Relaxed crystal structures

Mn2HfWO6 (P1), relaxed in r2SCAN+U:
{"group": "P1", "cell": {"a": 5.328, "b": 5.354, "c": 5.696, "alpha": 90.92, "beta": 117.21, "gamma": 119.24}, "sites": [["Mn", "1a", 0, 0, 0], ["Mn", "1a", 0.4424, 0.7196, 0.1692], ["Hf", "1a", 0.4212, 0.202, 0.6332], ["W", "1a", 0.0202, 0.5133, 0.539], ["O", "1a", 0.2017, 0.4027, 0.3463], ["O", "1a", 0.208, 0.3037, 0.8093], ["O", "1a", 0.5099, 0.9113, 0.8203], ["O", "1a", 0.5202, 0.1214, 0.3333], ["O", "1a", 0.9016, 0.5857, 0.8192], ["O", "1a", 0.9254, 0.79, 0.3467]]}

Mn2WO4 (Fd-3m), relaxed in r2SCAN+U:
{"group": "Fd-3m", "origin": 2, "cell": {"a": 8.82}, "sites": [["W", "8a", 0.125, 0.125, 0.125], ["Mn", "16d", 0.5, 0.5, 0.5], ["O", "32e", 0.2526, 0.2526, 0.2526]]}

CuMn2WO6 (P1), relaxed in r2SCAN+U:
{"group": "P1", "cell": {"a": 5.084, "b": 5.41, "c": 5.682, "alpha": 95.21, "beta": 115.12, "gamma": 119.8}, "sites": [["Mn", "1a", 0, 0, 0], ["Mn", "1a", 0.4114, 0.6975, 0.1716], ["Cu", "1a", 0.4018, 0.1933, 0.6494], ["W", "1a", 0.0087, 0.5007, 0.5512], ["O", "1a", 0.1251, 0.384, 0.3193], ["O", "1a", 0.1763, 0.2887, 0.8062], ["O", "1a", 0.4753, 0.851, 0.8366], ["O", "1a", 0.5226, 0.1229, 0.3658], ["O", "1a", 0.8842, 0.5755, 0.8365], ["O", "1a", 0.8967, 0.7436, 0.3885]]}

Mn2CrWO6 (P1), relaxed in r2SCAN+U:
{"group": "P1", "cell": {"a": 5.155, "b": 5.227, "c": 5.611, "alpha": 117.55, "beta": 90.02, "gamma": 119.2}, "sites": [["Mn", "1a", 0, 0, 0], ["Mn", "1a", 0.2796, 0.5481, 0.8244], ["Cr", "1a", 0.7965, 0.5774, 0.3779], ["W", "1a", 0.4875, 0.9639, 0.4437], ["O", "1a", 0.0854, 0.487, 0.1756], ["O", "1a", 0.2098, 0.0456, 0.6349], ["O", "1a", 0.4237, 0.1028, 0.1803], ["O", "1a", 0.6016, 0.7845, 0.6479], ["O", "1a", 0.6839, 0.761, 0.1813], ["O", "1a", 0.8645, 0.4352, 0.6343]]}

Mn2GeWO6 (P1), relaxed in r2SCAN+U:
{"group": "P1", "cell": {"a": 5.139, "b": 5.221, "c": 5.575, "alpha": 117.29, "beta": 91.29, "gamma": 118.1}, "sites": [["Mn", "1a", 0, 0, 0], ["Mn", "1a", 0.256, 0.5191, 0.8142], ["Ge", "1a", 0.4723, 0.9501, 0.4408], ["W", "1a", 0.7866, 0.5577, 0.3726], ["O", "1a", 0.0928, 0.7688, 0.1781], ["O", "1a", 0.207, 0.7929, 0.6387], ["O", "1a", 0.4071, 0.4988, 0.1821], ["O", "1a", 0.5671, 0.3992, 0.6323], ["O", "1a", 0.6745, 0.0796, 0.1837], ["O", "1a", 0.8341, 0.0374, 0.6365]]}

Mn2TiWO6 (P1), relaxed in r2SCAN+U:
{"group": "P1", "cell": {"a": 5.202, "b": 5.228, "c": 5.616, "alpha": 91.38, "beta": 116.82, "gamma": 118.88}, "sites": [["Mn", "1a", 0, 0, 0], ["Mn", "1a", 0.4401, 0.7137, 0.1651], ["Ti", "1a", 0.4183, 0.1986, 0.6267], ["W", "1a", 0.0178, 0.5128, 0.5365], ["O", "1a", 0.2102, 0.4011, 0.347], ["O", "1a", 0.2223, 0.2992, 0.804], ["O", "1a", 0.5073, 0.9285, 0.8116], ["O", "1a", 0.519, 0.1163, 0.3397], ["O", "1a", 0.8797, 0.5662, 0.8125], ["O", "1a", 0.9326, 0.7977, 0.3446]]}

Mn2TiWO6 (P1), relaxed in HSE06:
{"group": "P1", "cell": {"a": 5.028, "b": 5.162, "c": 5.659, "alpha": 88.6, "beta": 115.44, "gamma": 119.76}, "sites": [["Mn", "1a", 0, 0, 0], ["Mn", "1a", 0.4259, 0.7004, 0.1462], ["Ti", "1a", 0.4536, 0.2131, 0.6035], ["W", "1a", 0.0011, 0.4906, 0.5438], ["O", "1a", 0.1958, 0.3774, 0.3376], ["O", "1a", 0.2238, 0.3122, 0.7965], ["O", "1a", 0.4946, 0.9087, 0.7855], ["O", "1a", 0.5395, 0.1136, 0.3161], ["O", "1a", 0.9027, 0.5877, 0.8285], ["O", "1a", 0.9266, 0.7642, 0.3496]]}

Mn2TiWO6 (P21/c), relaxed in r2SCAN+U:
{"group": "P2_1/n", "cell": {"a": 5.219, "b": 5.377, "c": 7.692, "beta": 89.23}, "sites": [["W", "2b", 0.5, 0, 0], ["Ti", "2c", 0, 0.5, 0], ["Mn", "4e", 1.0005, 0.04, 0.2535], ["O", "4e", 0.111, 0.4337, 0.2411], ["O", "4e", 0.683, 0.3156, 0.0529], ["O", "4e", 0.6818, 0.3061, 0.4312]]}

Mn2GeWO6 (P21/c), relaxed in r2SCAN+U:
{"group": "P2_1/n", "cell": {"a": 5.167, "b": 5.325, "c": 7.592, "beta": 89.82}, "sites": [["W", "2b", 0.5, 0, 0], ["Ge", "2c", 0, 0.5, 0], ["Mn", "4e", 0.9946, 0.0386, 0.2545], ["O", "4e", 0.1114, 0.4376, 0.236], ["O", "4e", 0.696, 0.3161, 0.0508], ["O", "4e", 0.6834, 0.2939, 0.4293]]}

Mn5TaW2O12 (P1), relaxed in r2SCAN+U:
{"group": "P1", "cell": {"a": 5.344, "b": 5.421, "c": 7.74, "alpha": 89.6, "beta": 88.61, "gamma": 89.31}, "sites": [["Mn", "1a", 0, 0, 0], ["Mn", "1a", 0.0048, 0.9167, 0.4842], ["Mn", "1a", 0.5078, 0.9536, 0.2369], ["Mn", "1a", 0.5158, 0.4054, 0.4787], ["Mn", "1a", 0.5227, 0.5104, 0.0107], ["Ta", "1a", 0.0138, 0.4581, 0.7366], ["W", "1a", 0.019, 0.4481, 0.2325], ["W", "1a", 0.5092, 0.9577, 0.7347], ["O", "1a", 0.1367, 0.4011, 0.975], ["O", "1a", 0.1608, 0.1331, 0.2888], ["O", "1a", 0.1845, 0.1516, 0.6643], ["O", "1a", 0.3191, 0.6493, 0.6599], ["O", "1a", 0.3446, 0.599, 0.2832], ["O", "1a", 0.384, 0.8881, 0.9717], ["O", "1a", 0.6313, 0.0267, 0.4914], ["O", "1a", 0.7017, 0.276, 0.7928], ["O", "1a", 0.7245, 0.2517, 0.1515], ["O", "1a", 0.8401, 0.7666, 0.8016], ["O", "1a", 0.8474, 0.736, 0.1707], ["O", "1a", 0.9019, 0.5135, 0.4862]]}

Mn4AlW2SiO12 (P-1), relaxed in r2SCAN+U:
{"group": "P-1", "cell": {"a": 5.122, "b": 5.289, "c": 7.406, "alpha": 89.83, "beta": 90.23, "gamma": 91.56}, "sites": [["W", "1d", 0.5, 0, 0], ["W", "1g", 0, 0.5, 0.5], ["Al", "1c", 0, 0.5, 0], ["Si", "1f", 0.5, 0, 0.5], ["Mn", "2i", 0.9978, 0.0386, 0.2568], ["Mn", "2i", 0.5208, 0.5495, 0.255], ["O", "2i", 0.1149, 0.4481, 0.2415], ["O", "2i", 0.3953, 0.9579, 0.2645], ["O", "2i", 0.692, 0.3023, 0.0527], ["O", "2i", 0.8113, 0.7923, 0.0669], ["O", "2i", 0.6751, 0.2876, 0.4433], ["O", "2i", 0.7832, 0.8262, 0.4516]]}

Mn4GaGeW2O12 (P-1), relaxed in r2SCAN+U:
{"group": "P-1", "cell": {"a": 5.19, "b": 5.336, "c": 7.577, "alpha": 89.77, "beta": 88.72, "gamma": 90.16}, "sites": [["W", "1d", 0.5, 0, 0], ["W", "1g", 0, 0.5, 0.5], ["Ga", "1c", 0, 0.5, 0], ["Ge", "1f", 0.5, 0, 0.5], ["Mn", "2i", 0.9902, 0.0446, 0.2504], ["Mn", "2i", 0.5044, 0.544, 0.2535], ["O", "2i", 0.1109, 0.4438, 0.2444], ["O", "2i", 0.3847, 0.947, 0.2588], ["O", "2i", 0.6747, 0.302, 0.0534], ["O", "2i", 0.8135, 0.8028, 0.0667], ["O", "2i", 0.6761, 0.2911, 0.4299], ["O", "2i", 0.8029, 0.8159, 0.4435]]}

Mn2GeWO6 (P21/c), relaxed in HSE06:
{"group": "P2_1/n", "cell": {"a": 5.149, "b": 5.297, "c": 7.572, "beta": 89.34}, "sites": [["W", "2b", 0.5, 0, 0], ["Ge", "2c", 0, 0.5, 0], ["Mn", "4e", 0.9973, 0.0356, 0.2537], ["O", "4e", 0.1085, 0.4377, 0.2365], ["O", "4e", 0.6946, 0.3147, 0.0502], ["O", "4e", 0.6848, 0.2941, 0.4294]]}

Mn2GeWO6 (R3), relaxed in r2SCAN+U:
{"group": "R3", "cell": {"a": 5.216, "c": 13.63}, "sites": [["W", "3a", 0, 0, 0], ["Ge", "3a", 0, 0, 0.5001], ["Mn", "3a", 0, 0, 0.2779], ["Mn", "3a", 0, 0, 0.7763], ["O", "9b", 0.0647, 0.3556, 0.0795], ["O", "9b", 0.6687, 0.9475, 0.5717]]}

Mn2GeWO6 (P-1), relaxed in r2SCAN+U:
{"group": "P-1", "cell": {"a": 10.37, "b": 5.319, "c": 5.594, "alpha": 118.32, "beta": 87.78, "gamma": 121.12}, "sites": [["W", "2i", 0.1835, 0.2026, 0.038], ["Ge", "2i", 0.6673, 0.1802, 0.0301], ["Mn", "2i", 0.9412, 0.2422, 0.602], ["Mn", "2i", 0.43, 0.216, 0.5877], ["O", "2i", 0.0266, 0.0084, 0.234], ["O", "2i", 0.5285, 0.0134, 0.2236], ["O", "2i", 0.8456, 0.2751, 0.2235], ["O", "2i", 0.367, 0.277, 0.224], ["O", "2i", 0.7193, 0.636, 0.2211], ["O", "2i", 0.2329, 0.705, 0.2351]]}

Mn2GeWO6 (P-1), relaxed in HSE06:
{"group": "P-1", "cell": {"a": 10.018, "b": 5.142, "c": 5.835, "alpha": 117.44, "beta": 90.07, "gamma": 120.52}, "sites": [["W", "2i", 0.1451, 0.1481, 0.0269], ["Ge", "2i", 0.6675, 0.1831, 0.018], ["Mn", "2i", 0.9201, 0.2139, 0.5723], ["Mn", "2i", 0.4377, 0.2453, 0.607], ["O", "2i", 0.0428, 0.0432, 0.2835], ["O", "2i", 0.5353, 0.0123, 0.2139], ["O", "2i", 0.8574, 0.2803, 0.2179], ["O", "2i", 0.3519, 0.2506, 0.2343], ["O", "2i", 0.7214, 0.6497, 0.2066], ["O", "2i", 0.2216, 0.6587, 0.2145]]}
